Relaxed structures: I4/mmm WSi2(001) on P41212 Ti5Si4(001)

9 cells of WSi2(001) on 2 of Ti5Si4(001), with [010] along [110]; the film is strained by −1.7% and −1.7% in the plane and +0.8% along its normal. The learned potential PET-MAD placed the film on the substrate, for up to three pairs of terminations. DFT then relaxed up to 6 Å on each side of the interface, with the rest of the substrate held and the rest of the film rigid, and the same atoms of each slab alone.

The interface (86 Si, 40 Ti and 27 W atoms), relaxed in r2SCAN+rVV10:
153
Lattice="6.6787 6.6787 0 -6.6787 6.6787 0 0 0 38.4" pbc="T T F"
Si -5.188 5.889 7.687
Si 1.491 5.889 7.687
Ti -0.103 0.994 7.997
Ti -0.103 7.673 7.997
Ti -3.391 4.314 8.071
Ti 3.288 4.314 8.071
Si 1.992 2.284 8.58
Si 1.992 8.963 8.58
Si -2.076 6.37 8.668
Si 4.603 6.37 8.668
Ti -0.01 4.422 9.204
Ti -0.01 11.101 9.204
Ti -2.178 2.222 9.476
Ti -2.178 8.901 9.476
Ti -4.351 6.715 10.032
Ti 2.328 6.715 10.032
Si 0.287 2.022 10.267
Si 0.287 8.701 10.267
Si -2.38 4.702 10.411
Si 4.299 4.702 10.411
Ti 2.348 3.311 10.991
Ti 2.348 9.99 10.991
Ti -1.004 6.71 11.051
Ti 5.675 6.71 11.051
Si 0.927 5.298 11.626
Si 0.927 11.976 11.626
Si -3.023 8.033 11.785
Si 3.656 8.033 11.785
Ti -1.04 3.318 12.152
Ti -1.04 9.996 12.152
Ti 1.143 1.149 12.552
Ti 1.143 7.827 12.552
Ti -3.357 5.646 12.935
Ti 3.322 5.646 12.935
Si 1.33 3.642 13.313
Si 1.33 10.321 13.313
Si -1.374 7.63 13.484
Si 5.304 7.63 13.484
Ti 0.012 5.678 14.034
Ti 0.014 12.353 14.045
Ti -3.37 9.027 14.089
Ti 3.313 9.031 14.087
Si -1.957 10.948 14.647
Si -1.967 4.29 14.669
Si -4.668 6.973 14.812
Si 1.994 6.983 14.79
Ti 0.024 2.308 15.229
Ti 0.024 9.004 15.195
Ti -4.482 4.492 15.635
Ti 2.196 4.483 15.569
Ti 4.363 6.654 15.869
Ti -2.309 6.659 15.998
Si -0.302 4.674 16.349
Si -4.293 8.673 16.434
Si 2.396 8.66 16.445
Si -0.337 11.403 16.375
Ti -2.302 3.367 17.119
Ti 1.032 6.616 17.139
Ti -2.308 9.991 17.149
Ti -5.604 6.65 17.188
Si -0.971 1.323 17.541
Si -0.9 8.018 17.648
Si 3.096 5.372 17.77
Si -3.596 5.379 17.937
Ti 0.924 9.993 18.132
Ti 1.042 3.367 18.232
Ti -1.114 5.515 18.708
Ti 5.474 5.583 18.689
Ti 3.318 7.808 18.667
Ti -3.384 7.897 18.763
Si 0.571 1.154 19.503
Si -1.166 2.893 19.509
Si 1.437 5.613 19.569
Si -1.319 9.593 19.575
Si 3.175 3.719 19.658
Si -0.218 7.167 20.213
Si -2.648 4.527 20.293
Si 2.075 9.094 20.334
Si -4.441 6.472 20.391
Si 0.22 11.24 20.361
Si 4.394 6.739 20.527
W 2.141 2.253 21.532
W -0.085 4.536 21.479
W 4.457 4.529 21.646
W -2.28 6.708 21.64
W 2.151 6.8 21.649
W 6.625 6.713 21.672
W -0.048 9.026 21.696
W 4.338 8.979 21.655
W 2.159 11.176 21.798
Si -0.056 2.323 22.8
Si 2.155 4.503 22.775
Si -2.337 8.951 22.843
Si -2.226 4.538 22.927
Si -0.068 6.725 22.89
Si 4.377 6.737 22.97
Si -4.5 6.788 22.951
Si 2.162 8.942 22.981
Si -0.088 11.222 22.994
Si -2.272 2.3 24.249
Si 2.154 2.32 24.206
Si -0.036 4.51 24.21
Si 4.362 4.499 24.238
Si 2.151 6.721 24.241
Si -2.281 6.756 24.226
Si -0.059 0.095 24.255
Si -4.505 4.523 24.294
Si -0.084 8.965 24.26
W -0.063 2.295 25.566
W -2.289 4.521 25.566
W 2.163 4.521 25.566
W -4.516 6.747 25.566
W -0.063 6.747 25.566
W 4.389 6.747 25.566
W -2.289 8.973 25.566
W 2.163 8.973 25.566
W -0.063 11.2 25.566
Si -0.062 0.066 26.871
Si -2.289 2.293 26.871
Si 2.164 2.293 26.871
Si -4.515 4.519 26.871
Si -0.062 4.519 26.871
Si 4.39 4.519 26.871
Si -2.289 6.745 26.871
Si 2.164 6.745 26.871
Si -0.062 8.971 26.871
Si -0.06 2.292 28.187
Si -2.287 4.519 28.187
Si 2.166 4.519 28.187
Si -4.513 6.745 28.187
Si -0.06 6.745 28.187
Si 4.392 6.745 28.187
Si -2.287 8.971 28.187
Si 2.166 8.971 28.187
Si -0.06 11.197 28.187
W -0.061 0.068 29.436
W -2.288 2.294 29.436
W 2.165 2.294 29.436
W -4.514 4.52 29.436
W -0.061 4.52 29.436
W 4.391 4.52 29.436
W -2.288 6.747 29.436
W 2.165 6.747 29.436
W -0.061 8.973 29.436
Si -0.058 2.294 30.76
Si -2.284 4.52 30.76
Si 2.168 4.52 30.76
Si -4.511 6.747 30.76
Si -0.058 6.747 30.76
Si 4.394 6.747 30.76
Si -2.284 8.973 30.76
Si 2.168 8.973 30.76
Si -0.058 11.199 30.76

The strained slab of I4/mmm WSi2(001) alone (54 Si and 27 W atoms), relaxed in r2SCAN+rVV10:
81
Lattice="6.6787 6.6787 0 -6.6787 6.6787 0 0 0 24" pbc="T T F"
Si -0.055 2.298 6.835
Si -2.281 4.524 6.835
Si 2.172 4.525 6.835
Si -4.507 6.751 6.835
Si -0.055 6.751 6.835
Si 4.398 6.751 6.834
Si -2.281 8.977 6.835
Si 2.172 8.977 6.835
Si -0.055 11.203 6.835
W -0.054 0.072 8.097
W -2.281 2.298 8.098
W 2.172 2.298 8.098
W -4.507 4.525 8.098
W -0.054 4.525 8.097
W 4.398 4.525 8.097
W -2.281 6.751 8.098
W 2.172 6.751 8.098
W -0.055 8.977 8.097
Si -0.054 2.298 9.376
Si -2.281 4.525 9.376
Si 2.172 4.525 9.376
Si -4.507 6.751 9.376
Si -0.054 6.751 9.376
Si 4.398 6.751 9.376
Si -2.281 8.977 9.376
Si 2.172 8.977 9.376
Si -0.054 11.203 9.376
Si -0.053 0.071 10.687
Si -2.28 2.297 10.687
Si 2.173 2.297 10.687
Si -4.506 4.524 10.687
Si -0.053 4.524 10.687
Si 4.399 4.524 10.687
Si -2.279 6.75 10.687
Si 2.173 6.75 10.687
Si -0.053 8.976 10.687
W -0.053 2.297 12
W -2.279 4.524 12
W 2.173 4.524 12
W -4.505 6.75 12
W -0.053 6.75 12
W 4.399 6.75 12
W -2.279 8.976 12
W 2.173 8.976 12
W -0.053 11.202 12
Si -0.052 0.069 13.305
Si -2.278 2.296 13.305
Si 2.174 2.296 13.305
Si -4.505 4.522 13.305
Si -0.052 4.522 13.305
Si 4.4 4.522 13.305
Si -2.278 6.748 13.305
Si 2.174 6.748 13.305
Si -0.052 8.974 13.305
Si -0.05 2.295 14.621
Si -2.276 4.521 14.621
Si 2.176 4.521 14.621
Si -4.503 6.748 14.621
Si -0.05 6.748 14.621
Si 4.402 6.748 14.621
Si -2.276 8.974 14.621
Si 2.176 8.974 14.621
Si -0.05 11.2 14.621
W -0.051 0.071 15.869
W -2.277 2.297 15.869
W 2.175 2.297 15.869
W -4.504 4.523 15.869
W -0.051 4.523 15.869
W 4.401 4.523 15.869
W -2.277 6.75 15.869
W 2.175 6.75 15.869
W -0.051 8.976 15.869
Si -0.048 2.297 17.194
Si -2.274 4.523 17.194
Si 2.178 4.523 17.194
Si -4.5 6.75 17.194
Si -0.048 6.75 17.194
Si 4.405 6.75 17.194
Si -2.274 8.976 17.194
Si 2.178 8.976 17.194
Si -0.048 11.202 17.194

The interface (86 Si, 40 Ti and 27 W atoms), relaxed in r2SCAN+rVV10:
153
Lattice="6.6787 6.6787 0 -6.6787 6.6787 0 0 0 38.4" pbc="T T F"
Si -1.523 2.876 7.569
Si -1.523 9.555 7.569
Ti -3.345 7.693 7.657
Ti 3.333 7.693 7.657
Si -5.164 5.889 7.949
Si 1.514 5.889 7.949
Ti -0.052 1.047 8.411
Ti -0.052 7.725 8.411
Ti -3.32 4.354 8.476
Ti 3.359 4.354 8.476
Si 1.943 2.44 9.125
Si 1.943 9.119 9.125
Si -1.94 6.331 9.195
Si 4.739 6.331 9.195
Ti -0.025 4.37 9.467
Ti -0.026 11.049 9.467
Ti -2.202 8.864 9.984
Ti 4.477 8.864 9.984
Ti -4.337 6.73 10.424
Ti 2.342 6.73 10.424
Si 0.281 2.024 10.749
Si 0.281 8.703 10.749
Si -2.374 4.701 10.886
Si 4.305 4.701 10.886
Ti 2.358 3.323 11.482
Ti -0.988 6.707 11.533
Ti 5.69 6.707 11.533
Ti 2.358 10.002 11.482
Si 0.943 5.302 12.059
Si 0.943 11.981 12.059
Si -3.032 8.018 12.253
Si 3.647 8.018 12.253
Ti -1.033 3.322 12.617
Ti -1.033 10.001 12.617
Ti 1.143 1.143 13.007
Ti 1.143 7.822 13.007
Ti -3.357 5.646 13.396
Ti 3.322 5.646 13.396
Si 1.353 3.671 13.771
Si 1.332 10.339 13.791
Si -1.368 7.636 13.957
Si 5.308 7.639 13.958
Ti 0.01 5.681 14.481
Ti 3.298 9.028 14.54
Ti -3.354 9.051 14.536
Ti 0.025 12.373 14.494
Si -1.98 4.28 15.146
Si -4.644 6.994 15.247
Si -1.957 10.98 15.153
Si 1.982 6.981 15.284
Ti 0.074 2.369 15.587
Ti 0.033 9.018 15.655
Ti -4.478 4.5 16.098
Ti 2.213 4.5 16.063
Ti -2.268 6.633 16.429
Ti 4.381 6.707 16.428
Si -0.284 4.704 16.79
Si -0.302 11.388 16.822
Si -4.218 8.673 16.91
Si 2.402 8.667 16.891
Ti -5.599 6.698 17.55
Ti -2.352 3.383 17.652
Ti -2.301 10.071 17.686
Ti 1.044 6.719 17.756
Si -0.787 1.53 17.924
Si -0.952 8.103 18.115
Si 3.071 5.37 18.362
Si -3.643 5.45 18.426
Ti 1.016 3.364 18.538
Ti 0.977 10.013 18.566
Ti -1.154 5.526 18.97
Ti 5.605 5.822 18.955
Si -4.868 6.576 20.19
Si -2.252 8.848 20.198
Si -0.338 2.076 20.297
Si 2.155 8.747 20.32
Si -2.55 4.178 20.367
Si 2.044 4.582 20.43
Si 4.003 6.756 20.415
Si 0.083 6.923 20.387
Si -0.145 11.004 20.545
W 2.059 2.169 21.571
W -0.184 4.403 21.628
W -2.404 6.63 21.566
W 4.266 4.378 21.702
W 6.493 6.63 21.735
W 4.267 8.848 21.789
W -0.168 8.888 21.817
W 2.046 11.09 21.755
W 2.039 6.65 21.851
Si -4.622 6.642 22.946
Si -0.152 2.198 22.972
Si -2.395 4.431 22.983
Si 2.035 4.384 22.996
Si -0.234 6.611 22.993
Si 4.293 6.613 23.032
Si -2.411 8.843 22.957
Si -0.183 11.108 23.05
Si 2.046 8.887 23.052
Si 2.051 2.174 24.309
Si -0.181 4.404 24.309
Si 4.263 4.391 24.314
Si -2.414 6.64 24.308
Si 6.511 6.652 24.321
Si -0.185 8.853 24.338
Si 4.28 8.864 24.334
Si 2.058 11.1 24.326
Si 2.043 6.637 24.353
W -0.179 2.183 25.645
W -2.405 4.409 25.645
W 2.047 4.409 25.645
W -4.631 6.636 25.645
W -0.179 6.636 25.645
W 4.273 6.636 25.645
W -2.405 8.862 25.645
W 2.047 8.862 25.645
W -0.179 11.088 25.645
Si 2.048 2.181 26.95
Si -0.178 4.407 26.95
Si 4.274 4.407 26.95
Si -2.405 6.634 26.95
Si 2.048 6.634 26.95
Si 6.5 6.634 26.95
Si -0.178 8.86 26.95
Si 4.274 8.86 26.95
Si 2.048 11.086 26.95
Si -0.176 2.181 28.266
Si -2.402 4.407 28.266
Si 2.05 4.407 28.266
Si -4.629 6.633 28.266
Si -0.176 6.633 28.266
Si 4.276 6.633 28.266
Si -2.402 8.86 28.266
Si 2.05 8.86 28.266
Si -0.176 11.086 28.266
W 2.049 2.183 29.514
W -0.177 4.409 29.514
W 4.275 4.409 29.514
W -2.404 6.635 29.514
W 2.049 6.635 29.514
W 6.501 6.635 29.514
W -0.177 8.861 29.514
W 4.275 8.861 29.514
W 2.049 11.088 29.514
Si -0.174 2.183 30.838
Si -2.4 4.409 30.838
Si 2.052 4.409 30.838
Si -4.626 6.635 30.838
Si -0.174 6.635 30.838
Si 4.279 6.635 30.838
Si -2.4 8.861 30.838
Si 2.052 8.861 30.838
Si -0.174 11.088 30.838

The interface (86 Si, 40 Ti and 27 W atoms), relaxed in r2SCAN+rVV10:
153
Lattice="6.6787 6.6787 0 -6.6787 6.6787 0 0 0 38.4" pbc="T T F"
Ti 2.132 4.404 7.537
Ti 2.132 11.082 7.537
Si -0.348 4.856 7.995
Si -0.348 11.535 7.995
Ti -2.399 6.627 8.112
Ti 4.28 6.627 8.112
Si -4.144 8.606 8.313
Si 2.535 8.606 8.313
Ti -2.258 3.427 8.866
Ti -2.258 10.106 8.866
Ti -5.616 6.709 8.967
Ti 1.062 6.709 8.967
Si -0.939 1.372 9.584
Si -0.939 8.051 9.584
Si -3.679 5.273 9.719
Si 3 5.273 9.719
Ti 1.043 3.377 9.978
Ti 1.043 10.056 9.978
Ti -1.138 5.537 10.439
Ti -1.138 12.216 10.439
Ti -3.3 7.701 10.866
Ti 3.379 7.701 10.866
Si -1.327 3.057 11.216
Si -1.327 9.735 11.216
Si -5.309 5.729 11.393
Si 1.37 5.729 11.393
Ti -0.024 0.992 11.943
Ti -0.024 7.671 11.943
Ti -3.312 4.324 12.036
Ti 3.367 4.324 12.036
Si 1.964 2.391 12.539
Si 1.964 9.07 12.539
Si -2 6.374 12.716
Si 4.679 6.374 12.716
Ti -0.017 4.372 13.094
Ti -0.017 11.051 13.094
Ti -2.196 2.196 13.484
Ti -2.196 8.875 13.484
Ti -4.357 6.683 13.893
Ti 2.341 6.697 13.918
Si 0.358 8.638 14.249
Si 0.324 2.004 14.254
Si -2.377 4.71 14.439
Si 4.304 4.724 14.432
Ti 2.353 3.336 14.957
Ti -0.981 6.695 15.02
Ti 5.693 6.71 15.034
Ti 2.355 10.001 14.973
Si 0.959 5.336 15.62
Si 0.966 11.995 15.608
Si -3.035 8.013 15.724
Si 3.637 8.038 15.798
Ti -0.932 9.93 15.991
Ti -0.994 3.296 16.115
Ti 1.164 1.168 16.561
Ti 1.161 7.822 16.633
Ti -3.337 5.644 16.859
Ti 3.353 5.698 17.031
Si 1.422 3.749 17.265
Si 1.454 10.401 17.327
Si -1.432 7.526 17.372
Si 5.305 7.624 17.383
Ti -3.357 9.068 18.031
Ti 0.05 12.396 18.057
Ti 0.021 5.62 18.173
Si -1.741 10.818 18.171
Ti 3.341 8.964 18.255
Si -1.915 4.237 18.625
Ti -0.009 2.467 18.811
Ti -0.089 9.024 18.818
Si 2.05 6.856 19.019
Si -4.817 7.269 18.978
Si 3.8 5.412 19.869
Si -1.229 6.073 20.35
Si -3.465 3.706 20.438
Si 1.259 3.816 20.353
Si 5.313 7.962 20.366
Si -3.189 8.192 20.409
Si -5.68 5.756 20.462
Si -1.158 10.399 20.503
Si 1.138 8.202 20.652
W 1.069 1.46 21.624
W -1.139 3.709 21.682
W 3.312 3.692 21.737
W 1.031 5.931 21.682
W 5.504 5.908 21.74
W -3.387 5.932 21.758
W -1.133 8.173 21.789
W 3.304 8.191 21.772
W 1.057 10.375 21.803
Si -1.127 1.497 22.985
Si -3.351 3.688 23.032
Si 1.066 3.694 22.973
Si -5.621 5.949 23.03
Si -1.134 5.91 23.004
Si 3.266 5.941 22.968
Si -3.393 8.163 23.021
Si 1.078 8.132 23.096
Si -1.161 10.382 23.076
Si 1.072 1.481 24.325
Si -1.15 3.705 24.315
Si 3.289 3.717 24.334
Si -3.373 5.924 24.333
Si 1.075 5.908 24.327
Si 5.504 5.937 24.336
Si 3.319 8.148 24.335
Si -1.166 8.143 24.353
Si 1.085 10.392 24.354
W -1.154 1.477 25.657
W -3.381 3.703 25.657
W 1.072 3.703 25.657
W -5.607 5.929 25.657
W -1.155 5.929 25.657
W 3.298 5.929 25.657
W -3.381 8.155 25.657
W 1.072 8.155 25.657
W -1.155 10.382 25.657
Si 1.072 1.475 26.962
Si -1.154 3.701 26.962
Si 3.299 3.701 26.962
Si -3.38 5.927 26.962
Si 1.072 5.927 26.962
Si 5.525 5.927 26.962
Si -1.154 8.153 26.962
Si 3.299 8.153 26.962
Si 1.073 10.38 26.962
Si -1.152 1.474 28.278
Si -3.378 3.701 28.278
Si 1.075 3.701 28.278
Si -5.604 5.927 28.278
Si -1.152 5.927 28.278
Si 3.301 5.927 28.278
Si -3.378 8.153 28.278
Si 1.075 8.153 28.278
Si -1.152 10.379 28.278
W 1.073 1.476 29.527
W -1.153 3.702 29.527
W 3.3 3.702 29.527
W -3.379 5.928 29.527
W 1.073 5.928 29.527
W 5.526 5.928 29.527
W -1.153 8.155 29.527
W 3.3 8.155 29.527
W 1.073 10.381 29.527
Si -1.149 1.476 30.851
Si -3.376 3.702 30.851
Si 1.077 3.702 30.851
Si -5.602 5.929 30.851
Si -1.149 5.929 30.851
Si 3.303 5.929 30.851
Si -3.376 8.155 30.851
Si 1.077 8.155 30.851
Si -1.149 10.381 30.851
